Relaxed structures: amorphous SiO2/HfO2 with an oxide layer of 75% Po and 25% Sr

Each slab has the added oxide between SiO2 below and HfO2 above. Learned potentials melted, quenched and relaxed it. DFT then relaxed only its middle, for up to 12 steps.

A slab (Hf24O110Po6Si24Sr2), relaxed in r2SCAN:
166
Lattice="10.5 0 0 0 10.5 0 0 0 30" pbc="T T F"
O 1.223 1.496 5.501
O 0.797 4.043 5.494
O 8.543 4.627 5.47
O 10.306 6.548 5.492
O 5.775 4.204 5.73
O 3.434 2.932 5.785
O 0.224 9.252 5.829
Si 10.056 5 5.974
Si 1.808 2.898 6.109
Si 1.114 0.074 6.282
Si 7.151 4.893 6.293
O 6.842 6.506 6.326
O 2.092 7.518 6.322
O 2.669 10.062 6.335
Si 0.482 7.724 6.374
O 4.549 8.046 6.632
Si 4.738 3.371 6.688
Si 3.081 8.616 6.969
Si 5.918 7.465 7.263
O 5.706 2.26 7.458
O 10.038 4.964 7.605
O 0.391 0.531 7.65
O 1.788 3.089 7.747
O 7.397 4.171 7.74
O 6.677 8.809 7.744
O 8.363 1.619 7.835
O 4.088 4.281 7.884
O 0.072 7.45 7.949
Si 7.131 2.637 8.225
Si 9.507 0.617 8.457
O 2.691 8.867 8.535
Si 2.647 4.184 8.619
O 1.87 5.605 8.609
Si 0.286 5.98 8.63
O 5.611 6.534 8.555
O 8.942 9.605 8.562
Si 7.537 9.067 9.09
O 6.845 10.326 9.813
O 9.743 1.42 9.857
O 7.28 2.555 9.877
Si 6.242 6.616 10.068
O 7.395 7.773 10.053
Si 3.01 8.709 10.109
O 2.757 3.669 10.161
O 0.021 6.255 10.205
O 4.601 9.023 10.249
O 7.081 5.268 10.391
O 2.579 7.184 10.552
O 4.742 1.188 10.711
Si 8.735 2.375 10.689
Si 5.495 10.33 10.743
O 9.139 3.926 11.011
O 2.127 9.7 11.037
Sr 5.125 3.388 11.09
O 5.117 6.523 11.237
Si 1.263 6.529 11.268
Si 2.092 3.584 11.706
Si 7.952 4.824 11.703
O 0.888 2.507 11.791
O 1.491 5.071 11.953
O 8.858 1.708 12.194
O 6.219 9.915 12.175
O 0.939 7.526 12.495
O 6.984 3.876 12.593
O 8.476 6.056 12.619
O 3.266 3.152 12.678
Si 10.422 1.721 12.804
Si 4.701 6.785 12.826
O 0.291 0.167 12.96
O 4.087 8.32 13.011
Po 1.9 9.335 13.081
O 3.712 5.782 13.495
O 6.142 6.939 13.571
O 3.896 0.401 13.672
Si 7.742 6.895 13.833
O 8.145 8.439 13.947
Po 5.456 9.701 13.978
O 10.248 2.462 14.238
O 6.471 1.159 14.484
Po 7.781 2.719 14.519
Po 3.994 2.345 14.782
O 0.578 8.469 14.78
Sr 1.799 6.299 14.89
Po 9.544 9.7 15.096
O 2.18 1.735 15.243
O 8.015 6.11 15.239
O 6.441 3.41 15.874
O 8.473 1.508 16.12
O 3.201 8.956 16.061
O 0.507 0.285 16.253
Hf 0.262 2.262 16.277
O 0.958 4.419 16.292
O 3.902 3.92 16.368
O 4.569 1.04 16.469
O 5.517 6.553 16.782
O 8.805 8.888 16.756
Hf 2.496 0.121 17.092
Hf 6.53 1.353 17.113
Po 7.847 7.058 17.121
O 2.658 6.289 17.298
O 9.736 6.289 17.254
O 9.46 3.476 17.363
Hf 3.987 7.664 17.441
Hf 5.687 4.462 17.499
Si 10.314 4.817 17.473
O 1.831 2.248 17.698
Hf 2.536 4.161 17.795
O 6.152 2.726 18.355
O 7.032 10.443 18.382
O 7.297 5.333 18.5
O 3.761 9.581 18.493
O 1.201 10.069 18.521
O 0.769 4.882 18.806
O 4.162 4.587 18.895
O 4.764 7.346 19.408
O 7.636 7.8 19.772
O 10.472 7.726 19.898
Hf 7.471 9.711 20.128
Hf 0.575 9.534 20.228
Hf 7.59 5.944 20.449
Hf 3.913 9.007 20.378
Hf 3.997 5.814 20.547
Hf 0.721 6.068 20.554
O 2.551 7.358 20.572
O 9.36 5.204 20.931
O 9.269 10.16 20.863
O 2.317 4.825 21.003
O 5.866 5.137 21.018
O 5.697 9.779 20.977
O 2.342 10.022 21.035
O 4.068 0.958 22.647
O 7.573 0.958 22.647
O 0.561 0.961 22.652
O 0.571 6.213 22.661
O 4.077 6.213 22.653
O 7.572 6.211 22.656
O 4.072 3.684 22.838
O 7.571 3.683 22.847
O 4.067 8.932 22.846
O 7.571 8.93 22.849
O 0.568 3.687 22.85
O 0.566 8.933 22.853
Hf 2.322 4.803 23.137
Hf 5.821 4.802 23.135
Hf 9.319 4.803 23.143
Hf 2.317 10.05 23.136
Hf 5.82 10.046 23.13
Hf 9.317 10.05 23.136
Hf 0.567 2.215 24.237
Hf 4.069 2.215 24.229
Hf 7.568 2.21 24.233
Hf 0.569 7.466 24.246
Hf 4.07 7.464 24.239
Hf 7.569 7.463 24.243
O 2.317 0.923 24.604
O 5.82 0.919 24.599
O 9.315 0.92 24.61
O 2.328 6.171 24.611
O 5.82 6.168 24.612
O 9.318 6.17 24.618
O 2.322 3.363 24.659
O 5.816 3.36 24.66
O 9.317 3.362 24.667
O 2.318 8.614 24.667
O 5.819 8.612 24.663
O 9.317 8.614 24.671

A slab (Hf24O110Po6Si24Sr2), relaxed in r2SCAN:
166
Lattice="10.5 0 0 0 10.5 0 0 0 30" pbc="T T F"
O 4.267 8.167 5.445
O 5.078 5.465 5.499
O 4.216 2.88 5.574
O 3.462 0.288 5.688
O 9.48 2.924 5.886
O 6.843 3.628 5.938
O 1.594 2.156 5.968
Si 5.203 6.975 6.125
O 1.657 8.867 6.084
Si 3.172 1.799 6.245
Si 5.261 3.991 6.199
O 6.788 7.422 6.227
Si 3.259 9.254 6.196
O 10.28 0.239 6.321
O 8.656 5.58 6.408
Si 0.085 1.847 6.517
Si 8.335 3.964 6.512
O 9.494 8.159 6.457
Si 0.212 9.227 6.808
Si 8.275 7.118 6.889
O 4.516 6.729 7.564
O 4.916 3.97 7.811
O 3.715 9.208 7.766
O 3.427 1.845 7.856
O 0.013 2.103 8.118
O 8.313 3.641 8.093
O 0.502 9.185 8.426
O 8.092 7.309 8.509
Si 3.869 7.798 8.564
Si 4.4 2.756 8.784
Si 9.313 2.744 8.987
O 2.362 7.375 8.992
O 5.733 1.923 9.179
Si 0.966 8.044 9.467
O 8.388 1.51 9.616
O 10.36 6.865 9.63
O 10.162 3.798 9.875
O 3.692 3.476 10.013
Si 8.772 6.952 9.993
O 4.59 7.932 10.039
Si 6.926 1.934 10.248
O 8.225 5.647 10.777
O 0.941 8.96 10.794
O 7.321 3.341 10.894
O 0.444 1.732 11.229
O 8.553 8.064 11.205
Si 0.399 3.282 11.253
O 6.481 0.866 11.381
Si 3.408 3.265 11.59
Sr 9.465 0.142 11.672
Si 4.286 8.031 11.657
O 3.896 1.705 11.82
O 1.87 3.769 11.79
Si 8.217 4.381 11.798
O 2.749 7.846 12.113
O 4.742 9.55 12.107
O 9.787 4.028 12.241
Si 5.073 0.648 12.253
Si 1.308 8.568 12.355
O 4.27 4.269 12.511
O 5.03 6.818 12.48
O 0.11 7.483 12.757
Si 9.011 7.882 12.837
O 7.511 4.284 13.223
O 1.198 9.858 13.231
Si 4.481 5.584 13.45
O 8.747 9.296 13.519
O 5.485 0.96 13.762
O 9.066 1.726 13.846
O 8.222 6.803 13.779
O 3.089 6.033 14.195
Po 7.312 2.558 14.516
Po 10.479 3.336 14.742
O 5.452 5.08 14.658
Po 5.894 9.523 15.123
O 4.562 7.859 15.232
Sr 10.452 9.819 15.303
Si 8.255 7.035 15.417
Si 3.168 7.118 15.435
O 1.768 7.897 15.66
O 8.803 3.358 15.841
O 9.799 7.185 15.842
O 6.845 0.813 15.945
O 0.861 1.893 15.94
O 7.332 8.279 15.933
O 0.775 4.619 16.248
O 7.712 5.763 16.285
O 3.612 2.462 16.462
O 6.228 3.328 16.734
Po 5.748 5.3 16.712
O 4.662 10.125 16.696
O 3.174 6.287 16.863
Hf 0.863 6.577 16.988
Hf 5.304 1.488 17.146
O 9.294 10.253 17.335
Po 1.959 2.748 17.473
O 1.733 0.853 18.502
O 10.156 7.345 18.478
O 1.608 5.344 18.642
O 6.837 1.133 18.676
Po 8.22 3.017 18.658
O 4.428 4.77 18.721
O 7.037 5.005 18.747
O 2.043 8.18 18.691
O 4.611 8.155 18.753
O 4.284 1.171 18.851
Hf 8.444 10.111 18.947
O 7.51 8.204 18.976
Hf 3.386 9.815 19.008
Hf 3.389 6.47 19.066
O 9.572 4.496 19.223
Hf 8.517 6.422 19.305
O 9.46 1.603 19.523
Hf 0.684 8.099 20.246
O 10.026 9.736 20.214
Hf 0.728 1.02 20.297
Hf 5.669 1.214 20.435
Hf 5.68 4.659 20.371
Hf 0.717 4.859 20.367
Hf 5.957 8.222 20.362
O 7.304 3.034 20.547
O 1.422 2.944 20.59
O 4.737 6.477 20.637
O 4.662 9.889 20.578
O 2.05 9.912 20.709
O 4.771 2.953 20.798
O 2.076 6.466 20.807
O 9.948 6.5 20.791
O 7.172 10.033 20.84
O 7.253 6.465 20.874
O 0.874 1.211 22.467
O 6.123 1.208 22.467
O 0.873 4.709 22.468
O 6.121 4.71 22.469
O 0.873 8.21 22.466
O 6.124 8.206 22.466
O 3.401 1.21 22.668
O 8.653 1.207 22.667
O 3.401 4.713 22.667
O 8.651 4.704 22.668
O 3.402 8.21 22.665
O 8.652 8.207 22.664
Hf 2.291 2.961 22.951
Hf 7.54 2.955 22.953
Hf 2.29 6.462 22.952
Hf 7.541 6.456 22.951
Hf 2.291 9.959 22.952
Hf 7.542 9.958 22.951
Hf 4.876 1.208 24.054
Hf 10.129 1.205 24.054
Hf 4.876 4.71 24.055
Hf 10.127 4.704 24.054
Hf 4.879 8.208 24.053
Hf 10.126 8.206 24.053
O 0.925 2.957 24.425
O 6.171 2.957 24.423
O 0.925 6.46 24.425
O 6.175 6.461 24.426
O 0.925 9.957 24.425
O 6.173 9.961 24.423
O 3.731 2.962 24.48
O 8.983 2.955 24.479
O 3.734 6.462 24.478
O 8.984 6.456 24.476
O 3.733 9.958 24.478
O 8.983 9.956 24.478

A slab (Hf24O110Po6Si24Sr2), relaxed in r2SCAN:
166
Lattice="10.5 0 0 0 10.5 0 0 0 30" pbc="T T F"
O 6.141 0.869 5.444
O 5.346 5.989 5.623
O 4.824 8.987 5.565
O 8.602 1.873 5.731
O 6.362 3.542 5.671
O 3.577 0.885 6.065
Si 7.016 2.098 6.071
Si 4.957 0.007 6.172
O 0.947 1.643 6.205
O 10.083 3.88 6.194
Si 5.143 7.518 6.232
O 1.465 5.712 6.299
O 9.335 6.486 6.255
Si 9.977 2.309 6.54
Si 5.979 4.816 6.601
O 6.708 7.78 6.713
Si 10.425 5.354 6.751
Si 2.174 0.802 6.885
O 1.809 9.721 6.857
Si 7.979 6.825 7.131
O 3.753 7.246 7.096
O 7.331 5.355 7.32
Si 2.366 6.455 7.449
O 6.782 2.084 7.684
O 5.356 10.391 7.77
O 5.014 4.557 7.881
O 1.222 7.476 7.995
O 9.706 1.882 8.087
Si 1.21 9.049 8.204
O 10.347 5.186 8.366
Si 6.513 0.741 8.541
O 2.41 1.189 8.481
O 8.545 7.534 8.45
O 10.334 9.829 8.48
O 2.702 5.34 8.576
O 7.905 10.429 8.56
Si 9.359 0.531 8.921
Si 4.13 4.897 9.197
O 2.32 9.291 9.389
Si 2.49 0.318 9.883
O 6.156 1.17 10.018
Si 10.325 5.018 9.955
O 4.889 6.109 10.042
Si 8.802 7.557 10.07
O 3.737 3.801 10.326
O 10.027 3.486 10.353
O 9.285 0.944 10.483
O 9.144 6.006 10.532
O 10.031 8.47 10.549
O 1.245 5.331 10.668
O 3.764 0.683 10.765
O 7.503 8.098 10.904
O 1.304 0.494 10.99
Si 5.265 0.799 11.289
Si 9.326 2.379 11.291
O 7.796 2.875 11.451
Si 5.045 5.952 11.642
O 5.698 9.861 11.865
Po 2.276 4.182 11.983
O 6.028 4.689 11.991
Po 0.211 9.712 12.137
Si 6.617 8.571 12.174
O 5.456 2.027 12.341
O 1.474 8.111 12.349
Si 6.585 3.204 12.427
O 3.632 5.636 12.437
O 5.624 7.278 12.4
O 10.058 2.166 12.665
O 1.057 5.439 13.203
O 7.564 9.053 13.425
Si 1.105 7.029 13.51
Po 8.998 5.495 13.837
O 10.003 7.311 13.892
O 7.082 3.446 13.959
O 1.335 10.336 13.958
O 7.343 6.301 14.546
O 2.094 3.187 14.618
Po 5.583 5.042 14.727
O 1.969 7.321 14.83
Si 7.77 9.743 14.919
Sr 10.265 2.335 14.967
O 6.935 0.594 15.125
O 9.335 10.134 15.231
O 4.814 3.147 15.349
O 9.649 4.756 15.561
Po 0.934 9.691 15.765
O 7.207 8.64 15.986
Hf 3.03 2.391 16.088
O 4.486 6.039 16.16
Hf 6.417 2.164 16.265
O 1.39 1.022 16.422
O 6.564 4.529 16.481
O 4.536 0.997 16.646
O 8.364 2.623 16.617
Hf 2.698 7.121 16.679
O 3.219 8.998 16.695
O 8.748 6.712 17.283
Si 7.65 7.887 17.324
Hf 8.802 4.512 17.494
O 1.02 7.259 17.688
O 3.016 3.348 17.802
Hf 5.441 5.445 18.018
O 6.33 7.288 18.143
Hf 4.192 10.181 18.087
O 6.448 2.034 18.29
O 3.605 6.346 18.325
O 10.085 3.201 18.393
O 8.318 8.906 18.402
Sr 8.906 0.991 18.542
O 7.23 4.661 18.85
Hf 9.989 7.555 19.047
O 0.229 9.681 18.974
O 2.924 0.851 19.116
O 5.81 9.851 19.143
O 9.806 5.551 19.268
O 3.08 8.763 19.346
O 4.781 4.44 19.631
Hf 3.141 3.046 19.775
Hf 6.504 3.101 19.983
O 1.924 4.822 20.073
Hf 2.947 6.659 20.102
Hf 6.564 8.313 20.077
Hf 0.034 3.933 20.168
Po 1.741 10.005 20.264
O 8.353 2.424 20.531
O 1.159 7.517 20.535
O 8.357 7.547 20.545
O 4.797 2.14 20.613
O 1.314 2.302 20.551
O 4.91 7.256 20.591
O 3.069 3.542 22.216
O 6.577 3.539 22.215
O 10.075 3.539 22.218
O 3.069 8.791 22.213
O 6.577 8.789 22.211
O 10.074 8.788 22.213
O 3.077 1.016 22.407
O 6.578 1.014 22.409
O 10.078 1.012 22.408
O 3.076 6.265 22.408
O 6.579 6.263 22.403
O 10.08 6.261 22.409
Hf 1.327 2.133 22.701
Hf 4.828 2.131 22.699
Hf 8.329 2.13 22.701
Hf 1.327 7.382 22.699
Hf 4.829 7.381 22.694
Hf 8.329 7.38 22.696
Hf 3.077 4.798 23.799
Hf 6.579 4.797 23.796
Hf 10.078 4.795 23.802
Hf 3.076 10.047 23.797
Hf 6.578 10.043 23.796
Hf 10.077 10.044 23.798
O 1.328 0.697 24.227
O 4.827 0.695 24.226
O 8.328 0.694 24.227
O 1.326 3.506 24.173
O 4.826 3.506 24.167
O 8.328 3.503 24.171
O 1.33 5.948 24.229
O 4.83 5.947 24.223
O 8.326 5.946 24.225
O 1.325 8.755 24.169
O 4.827 8.755 24.162
O 8.327 8.752 24.165

A slab (Hf24O110Po6Si24Sr2), relaxed in r2SCAN:
166
Lattice="10.5 0 0 0 10.5 0 0 0 30" pbc="T T F"
O 1.266 4.502 5.495
O 0.423 7.21 5.604
O 9.204 5.132 5.672
O 2.024 1.841 5.821
O 6.231 4.824 5.86
O 7.524 7.031 5.929
O 1.295 9.807 5.888
O 9.134 9.117 6.043
O 6.347 9.361 6.01
Si 0.225 5.643 6.06
O 3.734 3.728 6.204
Si 2.143 3.384 6.324
Si 7.704 5.474 6.267
Si 0.193 8.676 6.329
O 3.873 10.435 6.412
Si 7.675 8.526 6.49
Si 2.305 0.413 6.554
Si 4.957 4.532 6.889
Si 5.14 9.681 7.085
O 4.251 5.845 7.527
O 0.579 5.734 7.653
O 7.866 5.01 7.815
O 4.654 8.32 7.824
O 1.551 3.405 7.866
O 0.396 8.59 7.92
O 2.048 0.667 8.138
O 5.615 3.677 8.105
O 7.579 8.41 8.116
O 5.914 10.472 8.287
O 7.849 2.363 8.555
Si 7.139 3.821 8.634
Si 4.088 7.032 8.614
Si 1.022 4.642 8.778
O 2.556 7.418 8.965
Si 7.001 9.549 9.11
O 10.434 1.242 9.267
Si 1.189 8.236 9.268
Si 8.854 1.462 9.515
O 8.193 0.002 9.603
Si 1.449 0.704 9.598
O 2.232 5.052 9.743
O 10.288 4.231 9.816
O 4.585 6.308 9.998
O 1.558 9.65 10.046
O 7.101 4.311 10.144
O 0.098 7.662 10.317
O 6.354 8.744 10.356
O 2.353 1.654 10.536
Si 3.52 5.229 10.723
Sr 7.809 6.569 10.807
O 4.136 3.73 10.874
O 8.908 2.219 10.953
Si 9.86 3.553 11.274
Si 3.615 2.236 11.435
O 4.869 1.252 11.525
Si 10.397 8.143 11.949
O 0.649 3.221 12.133
O 3.039 5.912 12.093
Po 6.893 3.355 12.152
O 8.749 4.339 12.165
Po 5.545 9.399 12.243
O 9.901 9.725 12.277
O 9.308 7.143 12.43
O 6.18 5.208 12.463
O 1.391 8.017 12.556
O 7.299 10.331 12.685
O 3.043 2.645 12.902
O 6.501 7.668 12.882
O 3.859 8.316 13.029
Si 2.704 7.196 13.054
Si 8.778 10.27 13.368
Si 1.526 2.791 13.454
Si 6.442 6.268 13.712
O 8.921 1.357 13.835
O 1.077 1.311 13.928
O 6.913 3.006 14.248
O 7.944 5.926 14.25
O 2.365 6.672 14.54
O 1.296 3.918 14.581
O 8.872 9.378 14.703
O 5.395 6.033 14.867
Si 8.148 2.228 14.989
Po 1.605 10.162 14.976
O 9.098 3.455 15.589
O 3.205 0.361 15.756
O 3.716 3.949 15.915
Po 8.987 5.45 15.853
Po 2.146 5.21 16.008
O 7.792 1.269 16.245
O 0.309 0.108 16.428
Hf 5.32 5.004 16.591
Hf 8.996 9.458 16.687
O 7.296 5.594 16.856
O 3.808 6.371 17.037
O 10.188 7.843 17.12
O 7.472 8.308 17.233
O 5.946 3.186 17.386
Sr 3.813 1.902 17.463
O 1.637 3.744 17.863
Hf 7.197 1.855 18.205
Po 0.311 2.159 18.156
O 8.825 0.216 18.387
O 8.849 3.073 18.448
O 5.653 0.59 18.499
O 9.102 5.672 18.546
O 5.539 5.622 18.624
Hf 7.293 6.942 18.645
O 1.939 1.008 18.713
O 1.922 6.24 18.842
Hf 3.899 7.026 18.961
Hf 0.051 7.099 18.983
O 3.368 8.902 19.326
O 5.737 8.026 19.473
O 3.722 3.468 19.732
O 8.688 7.964 19.709
O 0.54 8.799 19.831
O 7.002 3.05 20.041
O 0.338 3.22 20.009
Hf 1.988 4.495 19.991
Hf 8.915 4.316 20.089
Hf 5.377 9.935 20.062
Hf 5.485 4.299 20.206
Hf 9.111 9.854 20.197
Hf 2.002 10.177 20.151
O 7.243 0.172 20.625
O 7.273 5.628 20.573
O 0.139 5.692 20.628
O 3.766 5.862 20.632
O 3.798 0.52 20.728
O 0.153 0.593 20.695
O 1.981 4.531 22.28
O 5.484 4.523 22.283
O 8.981 4.527 22.28
O 1.976 9.777 22.28
O 5.482 9.774 22.285
O 8.973 9.777 22.284
O 1.981 1.802 22.482
O 5.482 1.798 22.489
O 8.979 1.802 22.484
O 5.478 7.048 22.474
O 1.979 7.054 22.466
O 8.976 7.051 22.47
Hf 0.228 0.687 22.77
Hf 3.729 0.687 22.776
Hf 7.23 0.685 22.777
Hf 0.228 5.937 22.758
Hf 3.727 5.935 22.764
Hf 7.228 5.932 22.764
Hf 1.981 3.273 23.866
Hf 5.483 3.27 23.87
Hf 8.983 3.273 23.868
Hf 1.977 8.518 23.859
Hf 5.479 8.515 23.864
Hf 8.977 8.516 23.862
O 0.23 4.562 24.231
O 3.728 4.561 24.236
O 7.233 4.56 24.238
O 0.224 9.807 24.234
O 3.724 9.806 24.238
O 7.227 9.804 24.244
O 0.232 2.122 24.297
O 3.73 2.121 24.302
O 7.232 2.119 24.305
O 0.229 7.366 24.286
O 3.726 7.366 24.29
O 7.228 7.364 24.291

A slab (Hf24O110Po6Si24Sr2), relaxed in r2SCAN:
166
Lattice="10.5 0 0 0 10.5 0 0 0 30" pbc="T T F"
O 4.432 2.27 5.408
O 1.666 3.479 5.525
O 6.175 0.134 5.693
O 7.003 2.709 5.826
O 9.395 3.806 5.752
Si 5.783 1.675 6.135
Si 3.135 2.977 6.141
O 8.606 9.774 6.077
O 6.801 7.912 6.35
O 7.207 5.324 6.368
O 0.163 8.031 6.4
Si 0.353 3.848 6.476
Si 7.929 3.869 6.479
Si 7.053 9.508 6.519
O 0.58 0.2 6.633
O 3.737 4.37 6.706
Si 10.016 9.482 6.816
O 2.503 6.864 6.853
O 2.725 1.775 7.146
O 0.433 5.36 7.093
Si 6.63 6.561 7.255
Si 0.928 6.899 7.306
Si 3.577 5.791 7.452
O 5.041 6.431 7.543
Si 1.262 1.297 7.636
O 0.365 2.667 7.623
O 5.627 1.62 7.77
O 8.175 3.65 8.065
O 6.676 9.743 8.092
O 9.646 9.429 8.384
O 7.392 6.573 8.7
Si 6.426 0.661 8.827
O 2.892 5.455 8.883
O 0.65 7.372 8.861
O 1.536 0.612 9.065
O 7.923 1.244 9.09
Si 8.61 2.646 9.392
Si 10.201 8.534 9.561
O 10.034 1.975 9.919
O 5.624 0.587 10.198
Si 7.908 6.651 10.214
Si 0.531 0.756 10.346
O 4.209 3.552 10.319
Si 3.118 4.81 10.343
O 8.911 7.918 10.316
O 0.212 9.646 10.607
O 7.985 3.328 10.723
O 1.655 4.458 10.866
O 8.812 5.51 10.914
O 6.64 6.888 11.234
O 3.958 5.739 11.453
Po 5.539 4.347 11.68
Si 5.577 0.249 11.795
O 1.109 1.156 11.791
O 5.444 9.122 11.852
Si 8.658 4.101 12.145
O 10.199 3.637 12.307
O 4.349 1.075 12.431
Si 1.151 4.332 12.428
Si 6.273 7.911 12.504
O 6.95 0.571 12.559
Po 9.578 7.009 12.843
O 0.934 5.87 13.017
O 7.681 3.183 13.131
Si 0.675 0.664 13.28
O 2.289 3.666 13.315
O 8.51 5.399 13.323
O 0.72 9.495 13.304
O 4.858 3.867 13.437
O 7.65 8.19 13.358
O 5.402 7.28 13.697
O 9.71 1.133 13.776
Hf 3.792 2.161 14.028
Hf 7.739 1.448 14.145
Sr 3.395 6.065 14.147
O 1.882 1.179 14.262
Si 0.667 8.752 14.746
O 10.002 7.558 14.758
O 5.517 1.39 14.996
O 2.019 8.065 15.242
Hf 6.486 8.12 15.481
O 7.666 10.011 15.643
O 3.42 3.188 15.768
O 0.102 9.849 15.795
O 7.792 2.172 16.111
O 5.353 6.464 16.15
O 9.636 4.616 16.333
O 5.262 9.321 16.31
Po 1.187 1.36 16.54
O 2.726 0.126 16.579
Po 0.678 5.924 16.69
Hf 6.13 0.561 16.831
O 7.663 7.807 17.135
Po 7.888 3.945 17.205
Si 3.749 3.197 17.343
Hf 9.051 9.414 17.282
O 3.111 7.157 17.409
O 0.237 7.763 17.45
Hf 2.049 8.903 17.425
Si 4.478 6.314 17.489
O 5.147 2.409 17.745
O 4.045 4.753 17.783
O 0.397 0.121 18.034
O 2.395 2.492 17.973
O 7.819 0.219 18.185
O 1.186 5.204 18.415
O 8.69 2.976 18.699
O 5.142 0.177 18.779
O 8.409 5.561 18.797
O 5.389 6.632 18.817
Hf 7.429 7.307 19.247
O 8.984 8.668 19.244
O 2.642 9.278 19.21
Hf 5.232 2.027 19.898
Sr 1.406 1.31 20.002
O 6.485 3.661 20.1
O 3.845 3.442 20.175
O 6.645 8.845 20.299
Po 4.47 9.422 20.293
Hf 8.262 10.315 20.291
O 0.065 3.516 20.436
Hf 8.677 4.329 20.376
Hf 1.285 5.066 20.415
Hf 4.977 5.106 20.402
O 3.681 0.819 20.809
O 3.178 6.01 20.837
O 10.136 6.007 20.849
O 9.868 0.745 20.873
O 6.71 1.016 20.883
O 6.829 6.093 20.875
O 1.464 4.81 22.508
O 4.963 4.813 22.506
O 8.473 4.812 22.508
O 1.465 10.061 22.507
O 4.966 10.065 22.507
O 8.473 10.06 22.508
O 1.465 2.089 22.703
O 4.961 2.092 22.7
O 8.462 2.089 22.705
O 1.461 7.339 22.707
O 4.961 7.34 22.703
O 8.459 7.338 22.706
Hf 3.212 0.977 22.991
Hf 6.711 0.979 22.992
Hf 10.213 0.976 22.991
Hf 3.21 6.228 22.992
Hf 6.709 6.227 22.994
Hf 10.21 6.226 22.994
Hf 1.464 3.562 24.092
Hf 4.962 3.563 24.091
Hf 8.465 3.562 24.092
Hf 1.462 8.813 24.093
Hf 4.962 8.813 24.092
Hf 8.462 8.812 24.093
O 3.214 2.417 24.517
O 6.71 2.417 24.516
O 10.214 2.416 24.515
O 3.212 4.858 24.465
O 6.713 4.856 24.462
O 10.214 4.857 24.467
O 3.212 7.668 24.518
O 6.708 7.666 24.52
O 10.209 7.666 24.517
O 3.212 10.108 24.463
O 6.714 10.107 24.462
O 10.214 10.106 24.465
